Relaxed structures: Pa-3 RuTe2(111) on I4122 CdAs2(100)

1 cell of RuTe2(111) on 2 of CdAs2(100), with [10-1] along [01-1]; the film is strained by +3.6% and +1.8% in the plane and −1.6% along its normal. The learned potential PET-MAD placed the film on the substrate, for up to three pairs of terminations. DFT then relaxed up to 6 Å on each side of the interface, with the rest of the substrate held and the rest of the film rigid, and the same atoms of each slab alone.

The interface (48 As, 24 Cd, 24 Ru and 48 Te atoms), relaxed in r2SCAN+rVV10:
144
Lattice="4.7008 7.9968 0 -4.7008 7.9968 0 0 0 60.48" pbc="T T F"
Cd 0.081 0.507 7.886
Cd 0.081 8.504 7.886
As -2.71 10.205 7.975
As 1.991 10.205 7.975
As 0.592 3.607 9.413
As 0.592 11.603 9.413
As -1.85 8.545 9.586
As 2.851 8.545 9.586
As -0.537 2.097 10.983
As -0.538 10.094 10.983
Cd 2.3 4.062 11.401
Cd 2.3 12.059 11.401
Cd -3.612 8.087 11.664
Cd 1.089 8.087 11.664
As -0.594 5.995 12.025
As -0.594 13.991 12.025
As 0.588 4.482 13.523
As -1.763 7.513 13.523
As 2.938 7.513 13.523
As 0.588 12.479 13.523
As -2.938 5.998 15.039
As 1.763 5.998 15.039
Cd 0 0 15.523
Cd -1.175 3.998 15.523
Cd 0 7.997 15.523
Cd -1.175 11.995 15.523
As -2.938 9.996 16.007
As 1.763 9.996 16.007
As 0.588 3.514 17.522
As -1.763 8.481 17.522
As 2.938 8.481 17.522
As 0.588 11.511 17.522
As -0.588 1.999 19.037
As -0.588 9.996 19.037
Cd -2.35 3.998 19.521
Cd 2.35 3.998 19.521
Cd -3.526 7.997 19.521
Cd 1.175 7.997 19.521
As -0.588 5.998 20.005
As -0.588 13.994 20.005
As 0.588 4.482 21.52
As -1.763 7.513 21.52
As 2.938 7.513 21.52
As 0.588 12.479 21.52
As -2.938 5.998 23.035
As 1.763 5.998 23.035
Cd 0 0 23.519
Cd -1.175 3.998 23.519
Cd 0 7.997 23.519
Cd -1.175 11.995 23.519
As -2.938 9.996 24.003
As 1.763 9.996 24.003
As 0.588 3.514 25.519
As -1.763 8.481 25.519
As 2.938 8.481 25.519
As 0.588 11.511 25.519
As -0.589 1.99 27.042
As -0.584 10.005 27.036
Cd 1.07 7.864 27.33
Cd 2.327 11.98 27.445
Cd -2.283 12.073 27.46
Cd -3.415 8.149 27.699
As -0.67 5.934 27.937
As -0.554 14.132 28.045
As 0.497 4.36 29.412
As 2.748 7.641 29.446
As -1.553 7.661 29.523
As 0.748 12.689 29.56
As 1.669 5.918 30.856
Cd 1.586 9.873 30.927
As -2.862 6.325 31.104
Cd -1.193 11.899 31.065
Te -0.873 3.483 31.894
Te 4.219 7.573 32.03
Te -1.992 9.505 31.951
Te 0.374 6.98 32.876
Ru -1.903 5.57 33.202
Ru 2.783 5.677 33.196
Ru 0.42 1.62 33.293
Ru 0.381 9.557 33.303
Te 0.447 12.234 33.619
Te 1.611 3.633 34.566
Te -3.088 7.577 34.633
Te 2.73 9.613 34.58
Te -0.752 4.925 35.538
Te 2.789 6.921 35.548
Te -0.754 8.958 35.57
Te 0.422 12.274 36.469
Ru 0.415 6.936 36.886
Ru 2.758 10.94 36.879
Ru -1.924 10.959 36.875
Ru 0.422 14.926 36.884
Te 0.415 1.625 37.307
Te 1.589 4.945 38.234
Te -1.938 6.954 38.226
Te 1.595 8.942 38.234
Te -1.932 4.276 39.181
Te -0.759 10.28 39.171
Te -0.759 14.281 39.174
Te 0.42 1.609 40.102
Ru 0.414 4.282 40.526
Ru -1.933 8.28 40.527
Ru 2.769 8.28 40.528
Ru 0.415 12.277 40.525
Te 0.415 6.956 40.952
Te -3.106 6.276 41.879
Te 1.589 10.277 41.879
Te -1.938 12.285 41.871
Te -0.759 3.618 42.819
Te 3.942 7.614 42.816
Te -1.932 9.607 42.826
Te 0.42 6.941 43.747
Ru 0.415 1.615 44.17
Ru -1.932 5.615 44.173
Ru 2.768 5.614 44.172
Ru 0.414 9.613 44.171
Te 0.415 12.287 44.597
Te 1.595 3.611 45.524
Te -3.112 7.611 45.524
Te 2.763 9.619 45.516
Te -0.759 4.949 46.461
Te 2.769 6.941 46.471
Te -0.759 8.95 46.464
Te 0.42 12.272 47.392
Ru 0.415 6.946 47.815
Ru -1.932 10.946 47.818
Ru 2.768 10.945 47.816
Ru 0.414 14.944 47.816
Te 0.414 1.623 48.227
Te -1.939 6.963 49.145
Te 1.596 8.944 49.148
Te 1.589 4.945 49.153
Te -1.897 4.284 50.125
Te -0.765 10.264 50.103
Te -0.779 14.305 50.112
Te 0.411 1.612 51.029
Ru 0.471 4.316 51.345
Ru -1.935 8.243 51.346
Ru 2.709 8.317 51.343
Ru 0.417 12.294 51.454
Te 0.417 6.963 51.907
Te -3.524 6.581 52.624
Te 2.059 10.519 52.61
Te -1.967 11.735 52.593

The strained slab of Pa-3 RuTe2(111) alone (24 Ru and 48 Te atoms), relaxed in r2SCAN+rVV10:
72
Lattice="4.7008 7.9968 0 -4.7008 7.9968 0 0 0 33.6" pbc="T T F"
Te -1.161 3.443 6.537
Te 3.99 7.507 6.475
Te -1.918 10.114 6.613
Te 0.375 6.965 7.182
Ru 0.415 1.534 7.662
Ru -1.842 5.591 7.829
Ru 2.763 5.685 7.789
Ru 0.346 9.593 7.804
Te 0.425 12.317 8.079
Te 1.597 3.644 9.042
Te -3.095 7.582 9.036
Te 2.72 9.641 9.025
Te -0.768 4.969 10.015
Te 2.769 6.943 10.005
Te -0.767 8.96 9.997
Te 0.416 12.29 10.898
Ru 0.414 6.958 11.347
Ru -1.936 10.96 11.325
Ru 2.763 10.965 11.326
Ru 0.412 14.959 11.33
Te 0.409 1.643 11.754
Te 1.583 4.964 12.68
Te -1.944 6.972 12.673
Te 1.589 8.96 12.68
Te -1.938 4.294 13.627
Te -0.765 10.298 13.617
Te -0.765 14.299 13.621
Te 0.414 1.628 14.548
Ru 0.408 4.3 14.973
Ru -1.939 8.298 14.973
Ru 2.763 8.299 14.975
Ru 0.409 12.296 14.972
Te 0.409 6.974 15.399
Te -3.112 6.295 16.325
Te 1.583 10.295 16.325
Te -1.944 12.303 16.318
Te -0.765 3.637 17.266
Te 3.936 7.633 17.262
Te -1.938 9.625 17.272
Te 0.414 6.959 18.193
Ru 0.409 1.633 18.617
Ru -1.938 5.633 18.62
Ru 2.762 5.632 18.618
Ru 0.408 9.632 18.617
Te 0.409 12.305 19.043
Te 1.589 3.629 19.97
Te -3.118 7.629 19.97
Te 2.757 9.637 19.963
Te -0.764 4.967 20.907
Te 2.763 6.96 20.917
Te -0.765 8.968 20.91
Te 0.414 12.29 21.838
Ru 0.409 6.964 22.261
Ru -1.938 10.964 22.265
Ru 2.762 10.964 22.263
Ru 0.408 14.963 22.262
Te 0.408 1.642 22.673
Te 1.583 4.963 23.6
Te -1.945 6.981 23.591
Te 1.59 8.962 23.594
Te -0.771 10.282 24.549
Te -1.903 4.302 24.572
Te -0.785 14.323 24.558
Te 0.405 1.631 25.475
Ru 0.465 4.334 25.791
Ru -1.941 8.261 25.792
Ru 2.703 8.335 25.79
Ru 0.411 12.312 25.901
Te 0.411 6.981 26.353
Te -1.973 11.753 27.039
Te -3.53 6.599 27.07
Te 2.053 10.537 27.056

The interface (48 As, 24 Cd, 24 Ru and 48 Te atoms), relaxed in r2SCAN+rVV10:
144
Lattice="4.7008 7.9968 0 -4.7008 7.9968 0 0 0 60.48" pbc="T T F"
Cd 0.081 0.507 7.262
Cd 0.081 8.504 7.262
As -2.71 10.205 7.35
As 1.991 10.205 7.35
As 0.592 3.607 8.788
As 0.592 11.603 8.788
As -1.85 8.545 8.961
As 2.851 8.545 8.961
As -0.537 2.097 10.358
As -0.538 10.094 10.358
Cd 2.3 4.062 10.776
Cd 2.3 12.059 10.776
Cd -3.612 8.087 11.04
Cd 1.089 8.087 11.04
As -0.594 5.995 11.401
As -0.594 13.991 11.401
As 0.588 4.482 12.899
As -1.763 7.513 12.899
As 2.938 7.513 12.899
As 0.588 12.479 12.899
As -2.938 5.998 14.414
As 1.763 5.998 14.414
Cd 0 0 14.898
Cd -1.175 3.998 14.898
Cd 0 7.997 14.898
Cd -1.175 11.995 14.898
As -2.938 9.996 15.382
As 1.763 9.996 15.382
As 0.588 3.514 16.897
As -1.763 8.481 16.897
As 2.938 8.481 16.897
As 0.588 11.511 16.897
As -0.588 1.999 18.412
As -0.588 9.996 18.412
Cd -2.35 3.998 18.896
Cd 2.35 3.998 18.896
Cd -3.526 7.997 18.896
Cd 1.175 7.997 18.896
As -0.588 5.998 19.38
As -0.588 13.994 19.38
As 0.588 4.482 20.895
As -1.763 7.513 20.895
As 2.938 7.513 20.895
As 0.588 12.479 20.895
As -2.938 5.998 22.411
As 1.763 5.998 22.411
Cd 0 0 22.895
Cd -1.175 3.998 22.895
Cd 0 7.997 22.895
Cd -1.175 11.995 22.895
As -2.938 9.996 23.378
As 1.763 9.996 23.378
As 0.588 3.514 24.894
As -1.763 8.481 24.894
As 2.938 8.481 24.894
As 0.588 11.511 24.894
As -0.57 1.976 26.409
As -0.592 10.012 26.405
Cd -2.296 4.011 26.839
Cd 1.109 7.968 26.818
Cd 2.323 3.999 26.925
Cd -3.39 8.083 27.083
As -0.526 14.043 27.291
As -0.596 6.008 27.472
As 2.83 7.465 28.8
As 0.665 12.547 28.825
As 0.493 4.309 28.851
As -1.632 7.545 29.08
As 2.161 5.555 30.098
As -3.25 6.285 30.392
Cd -1.051 11.206 30.436
Cd 3.438 9.074 30.882
Te 1.087 2.364 31.793
Te -2.44 4.216 31.889
Te 0.753 6.562 31.965
Te -0.167 9.731 32.759
Ru -0.155 4.415 33.217
Ru 2.134 8.38 33.243
Ru -2.476 8.426 33.283
Ru -0.081 12.335 33.305
Te -0.157 15.062 33.483
Te -1.298 2.341 34.528
Te 2.241 4.408 34.518
Te -1.366 6.387 34.562
Te 1.019 7.701 35.495
Te -2.504 9.707 35.484
Te 1.043 11.692 35.49
Te -0.16 15.03 36.352
Ru -0.141 1.7 36.816
Ru -2.512 5.705 36.822
Ru 2.205 5.712 36.819
Ru -0.149 9.702 36.835
Te -0.147 4.384 37.245
Te -1.321 7.705 38.172
Te 2.206 9.714 38.165
Te -1.326 11.702 38.172
Te 2.2 7.036 39.119
Te -3.674 9.044 39.113
Te 1.027 13.04 39.109
Te -0.151 4.369 40.04
Ru -0.146 7.042 40.464
Ru -2.501 11.04 40.467
Ru 2.201 11.04 40.465
Ru -0.146 15.037 40.464
Te -0.147 9.716 40.89
Te -2.494 7.048 41.809
Te 3.374 9.036 41.817
Te -1.321 13.036 41.817
Te 1.027 2.377 42.754
Te -2.5 4.37 42.764
Te 1.027 6.378 42.757
Te -0.151 9.7 43.685
Ru -0.147 4.375 44.108
Ru -2.5 8.374 44.11
Ru 2.2 8.375 44.111
Ru -0.146 12.373 44.109
Te -0.147 15.047 44.535
Te -1.321 2.374 45.462
Te 2.206 4.382 45.454
Te -1.326 6.371 45.462
Te 1.027 7.709 46.399
Te -2.5 9.701 46.409
Te 1.027 11.709 46.402
Te -0.151 15.032 47.33
Ru -0.146 1.711 47.754
Ru -2.501 5.709 47.756
Ru 2.201 5.708 47.755
Ru -0.147 9.706 47.753
Te -0.136 4.387 48.212
Te -1.283 7.699 49.104
Te 2.208 9.73 49.076
Te -1.375 11.683 49.107
Te -3.676 9.006 49.982
Te 1.015 13.026 50.005
Te 2.235 7.035 50.128
Te -0.231 4.338 51.075
Ru 2.077 11.092 51.22
Ru -0.167 7.122 51.32
Ru -2.514 10.939 51.392
Ru 0.028 14.933 51.386
Te -0.108 9.745 51.838
Te 2.988 5.25 52.55
Te -2.36 6.875 52.756
Te -3.696 9.321 53.202

The strained slab of Pa-3 RuTe2(111) alone (24 Ru and 48 Te atoms), relaxed in r2SCAN+rVV10:
72
Lattice="4.7008 7.9968 0 -4.7008 7.9968 0 0 0 34.56" pbc="T T F"
Te 0.985 2.24 6.636
Te 1.437 6.168 6.701
Te -2.511 4.844 6.774
Te -0.103 9.692 7.343
Ru -0.144 4.26 7.823
Ru 2.113 8.319 7.992
Ru -2.492 8.413 7.95
Ru -0.075 12.321 7.966
Te -0.153 15.046 8.241
Te -1.335 2.313 9.199
Te 2.252 4.372 9.188
Te -1.326 6.372 9.203
Te 1.039 7.698 10.178
Te -2.498 9.671 10.167
Te 1.038 11.689 10.159
Te -0.145 15.02 11.06
Ru -0.141 1.694 11.492
Ru -2.494 5.693 11.486
Ru 2.209 5.697 11.487
Ru -0.144 9.687 11.508
Te -0.139 4.372 11.916
Te -1.313 7.693 12.843
Te 2.215 9.701 12.835
Te -1.318 11.689 12.843
Te 2.209 7.023 13.789
Te -3.666 9.031 13.783
Te 1.035 13.027 13.78
Te -0.143 4.357 14.711
Ru -0.137 7.029 15.135
Ru -2.492 11.028 15.137
Ru 2.209 11.027 15.135
Ru -0.138 15.025 15.134
Te -0.139 9.703 15.561
Te -2.486 7.036 16.48
Te 3.383 9.024 16.488
Te -1.313 13.024 16.488
Te 1.035 2.365 17.424
Te -2.492 4.358 17.434
Te 1.035 6.366 17.428
Te -0.143 9.688 18.355
Ru -0.138 4.362 18.779
Ru -2.492 8.362 18.78
Ru 2.208 8.362 18.782
Ru -0.137 12.361 18.78
Te -0.139 15.034 19.206
Te -1.313 2.362 20.132
Te 2.215 4.37 20.125
Te -1.318 6.358 20.132
Te 1.035 7.696 21.069
Te -2.492 9.689 21.079
Te 1.035 11.697 21.073
Te -0.143 15.019 22
Ru -0.137 1.698 22.425
Ru -2.492 5.697 22.427
Ru 2.209 5.696 22.425
Ru -0.138 9.694 22.424
Te -0.128 4.374 22.882
Te 2.216 9.718 23.747
Te -1.274 7.687 23.775
Te -1.367 11.67 23.778
Te -3.668 8.994 24.653
Te 1.024 13.014 24.676
Te 2.243 7.022 24.799
Te -0.223 4.326 25.746
Ru 2.086 11.08 25.891
Ru -0.159 7.11 25.991
Ru -2.505 10.927 26.063
Ru 0.036 14.92 26.056
Te -0.1 9.732 26.509
Te 2.997 5.238 27.221
Te -2.352 6.863 27.426
Te -3.688 9.309 27.873
